Relaxed structures: P42/mnm ZnF2(100) on Pnma Zr3N4(101)

3 cells of ZnF2(100) on 1 of Zr3N4(101), with [001] along [010]; the film is strained by +4.7% and +3.7% in the plane and −6.2% along its normal. The learned potential PET-MAD placed the film on the substrate, for up to three pairs of terminations. DFT then relaxed up to 6 Å on each side of the interface, with the rest of the substrate held and the rest of the film rigid, and the same atoms of each slab alone.

The interface (48 F, 64 N, 24 Zn and 48 Zr atoms), relaxed in r2SCAN+rVV10:
184
Lattice="3.2794 0 0 0 14.5696 0 0 0 60.48" pbc="T T F"
N 2.46 7.88 6.919
Zr 2.46 5.956 7.687
Zr 0.818 8.952 7.722
N 2.461 10.614 8.11
N 2.46 3.892 8.317
Zr 0.822 12.119 8.582
N 2.462 13.555 8.603
N 0.822 6.216 8.834
Zr 2.461 0.864 9.408
Zr 0.823 4.016 9.633
N 0.821 8.763 9.778
N 0.822 1.895 10.085
Zr 2.46 9.768 10.613
N 0.82 11.645 10.577
N 2.456 5.137 10.939
Zr 0.821 6.843 10.94
N 2.462 0.156 11.336
N 2.46 7.926 11.729
Zr 2.458 12.648 11.692
Zr 0.822 1.158 12.218
N 2.46 10.568 12.7
N 0.82 3.216 12.774
Zr 2.46 4.516 12.972
N 0.82 13.14 13.202
N 0.82 6.148 13.466
Zr 2.46 7.763 13.767
N 2.46 1.223 14.022
Zr 0.82 10.897 13.973
N 0.82 8.903 14.726
Zr 2.46 13.798 14.775
Zr 0.82 2.362 14.981
N 2.46 3.978 15.281
N 2.46 11.555 15.545
Zr 0.82 5.609 15.776
N 2.46 6.909 15.974
N 0.82 14.127 16.048
Zr 2.46 9.026 16.543
N 0.82 2.24 17.049
Zr 0.82 12.018 17.122
N 0.82 9.973 17.454
N 0.82 5.063 17.837
Zr 2.46 3.243 17.898
Zr 0.82 0.338 18.096
N 2.46 13.088 18.158
N 2.46 8.178 18.541
N 2.46 1.341 18.946
Zr 2.46 6.133 18.873
Zr 0.82 9.125 19.452
N 2.46 4.024 19.947
N 0.82 11.242 20.021
Zr 2.46 12.542 20.219
N 0.82 6.596 20.449
N 0.82 14.173 20.713
Zr 2.46 1.219 21.014
Zr 0.82 4.353 21.22
N 2.46 9.248 21.269
N 0.82 2.359 21.973
Zr 2.46 7.254 22.022
Zr 0.82 10.388 22.228
N 2.46 12.003 22.528
N 2.46 5.011 22.792
Zr 0.82 13.635 23.023
N 2.46 0.365 23.221
N 0.82 7.583 23.295
Zr 2.46 2.482 23.79
N 0.82 10.265 24.296
Zr 0.82 5.474 24.369
N 0.82 3.429 24.701
Zr 2.46 11.268 25.146
N 0.82 13.089 25.084
Zr 0.82 8.364 25.343
N 2.46 6.544 25.405
N 2.46 1.634 25.788
Zr 2.46 14.158 26.12
N 2.46 9.367 26.193
Zr 0.82 2.581 26.699
N 2.46 12.049 27.194
N 0.82 4.698 27.268
Zr 2.46 5.998 27.466
N 0.82 0.052 27.697
N 0.82 7.629 27.961
Zr 2.46 9.245 28.261
N 2.46 2.704 28.516
Zr 0.82 12.378 28.467
N 0.82 10.384 29.22
Zr 2.46 0.71 29.269
Zr 0.82 3.844 29.475
N 2.46 5.459 29.775
N 2.46 13.037 30.04
Zr 0.82 7.091 30.27
N 2.46 8.398 30.446
N 0.82 0.99 30.538
Zr 2.46 10.442 31.127
N 0.82 3.711 31.507
Zr 0.82 13.442 31.523
N 0.82 11.422 32.068
Zr 2.46 4.734 32.313
N 0.82 6.556 32.364
Zr 0.82 1.767 32.578
N 2.46 14.404 32.618
N 2.46 9.624 33.161
N 2.46 2.796 33.341
Zr 2.461 7.57 33.577
Zr 0.82 10.573 34.1
N 2.46 5.329 34.398
Zr 2.461 14.024 34.643
N 0.82 0.999 34.852
N 0.821 12.575 34.907
N 0.82 7.791 35.068
Zr 2.46 2.547 35.355
Zr 0.82 5.583 35.616
F 2.459 10.301 35.693
N 0.821 3.554 36.256
Zn 0.822 8.568 36.845
F 2.461 14.186 36.819
Zn 0.822 12.63 36.886
F 2.46 5.858 37.07
F 2.461 1.919 37.851
F 2.462 11.991 37.859
F 2.46 8.033 37.997
Zn 0.821 3.178 38.134
F 0.827 10.018 38.199
F 0.819 13.925 38.72
F 0.823 5.015 38.784
Zn 2.459 0.34 38.935
Zn 2.463 6.149 39.254
Zn 2.465 10.682 39.307
F 0.819 2.264 39.878
F 0.824 7.052 40.08
F 0.826 11.649 40.232
F 2.462 9.272 40.632
F 2.461 4.523 40.69
F 2.461 14.227 40.751
Zn 0.823 3.508 41.519
Zn 0.823 8.365 41.519
Zn 0.823 13.221 41.519
F 2.462 2.601 42.42
F 2.462 7.457 42.42
F 2.462 12.314 42.42
F 0.82 0.175 42.809
F 0.82 5.032 42.809
F 0.82 9.888 42.809
Zn 2.461 1.081 43.712
Zn 2.461 5.938 43.712
Zn 2.461 10.794 43.712
F 0.822 1.987 44.617
F 0.822 6.843 44.617
F 0.822 11.7 44.617
F 2.463 4.413 45.003
F 2.463 9.269 45.003
F 2.463 14.126 45.003
Zn 0.823 3.508 45.909
Zn 0.823 8.365 45.909
Zn 0.823 13.221 45.909
F 2.462 2.601 46.81
F 2.462 7.457 46.81
F 2.462 12.314 46.81
F 0.82 0.175 47.199
F 0.82 5.032 47.199
F 0.82 9.888 47.199
Zn 2.461 1.081 48.103
Zn 2.461 5.938 48.103
Zn 2.461 10.794 48.103
F 0.822 1.988 49.006
F 0.822 6.845 49.006
F 0.822 11.701 49.006
F 2.464 4.418 49.398
F 2.464 9.274 49.398
F 2.464 14.131 49.398
Zn 0.823 3.504 50.307
Zn 0.823 8.361 50.307
Zn 0.823 13.218 50.307
F 2.463 2.586 51.206
F 2.463 7.443 51.206
F 2.463 12.299 51.206
F 0.82 0.079 51.665
F 0.82 4.936 51.665
F 0.82 9.792 51.665
Zn 2.465 1.137 52.561
Zn 2.465 5.994 52.561
Zn 2.465 10.85 52.561
F 0.825 1.661 53.5
F 0.825 6.517 53.5
F 0.825 11.374 53.5

The strained slab of P42/mnm ZnF2(100) alone (48 F and 24 Zn atoms), relaxed in r2SCAN+rVV10:
72
Lattice="3.2794 0 0 0 14.5696 0 0 0 30.72" pbc="T T F"
F 2.698 4.029 6.676
F 2.774 8.865 6.668
F 2.154 13.726 6.667
Zn 1.015 3.558 7.612
Zn 1.09 8.403 7.608
Zn 0.563 13.271 7.6
F 2.349 2.406 8.507
F 2.425 7.258 8.512
F 2.557 12.106 8.506
F 0.728 0.097 8.982
F 0.845 4.946 8.996
F 0.92 9.799 8.989
Zn 2.39 1.02 9.896
Zn 2.471 5.875 9.901
Zn 2.534 10.728 9.896
F 0.772 1.926 10.793
F 0.82 6.782 10.795
F 0.87 11.639 10.793
F 2.462 4.351 11.179
F 2.483 9.207 11.178
F 2.446 14.065 11.176
Zn 0.824 3.443 12.082
Zn 0.824 8.299 12.082
Zn 0.824 13.156 12.082
F 2.464 2.535 12.983
F 2.464 7.392 12.983
F 2.464 12.248 12.983
F 0.822 0.11 13.372
F 0.822 4.966 13.372
F 0.822 9.823 13.372
Zn 2.463 1.015 14.276
Zn 2.463 5.872 14.276
Zn 2.463 10.729 14.276
F 0.823 1.921 15.18
F 0.823 6.778 15.18
F 0.823 11.634 15.18
F 2.465 4.347 15.566
F 2.465 9.203 15.566
F 2.465 14.06 15.566
Zn 0.824 3.443 16.473
Zn 0.824 8.299 16.473
Zn 0.824 13.156 16.473
F 2.464 2.535 17.373
F 2.464 7.392 17.373
F 2.464 12.248 17.373
F 0.822 0.11 17.762
F 0.822 4.966 17.762
F 0.822 9.823 17.762
Zn 2.463 1.015 18.666
Zn 2.463 5.872 18.666
Zn 2.463 10.729 18.666
F 0.823 1.922 19.569
F 0.823 6.779 19.569
F 0.823 11.635 19.569
F 2.465 4.352 19.961
F 2.465 9.209 19.961
F 2.465 14.065 19.961
Zn 0.825 3.439 20.87
Zn 0.825 8.295 20.87
Zn 0.825 13.152 20.87
F 2.465 2.521 21.77
F 2.465 7.377 21.77
F 2.465 12.234 21.77
F 0.821 0.014 22.228
F 0.821 4.87 22.228
F 0.821 9.727 22.228
Zn 2.466 1.071 23.125
Zn 2.466 5.928 23.125
Zn 2.466 10.784 23.125
F 0.827 1.595 24.063
F 0.827 6.452 24.063
F 0.827 11.308 24.063
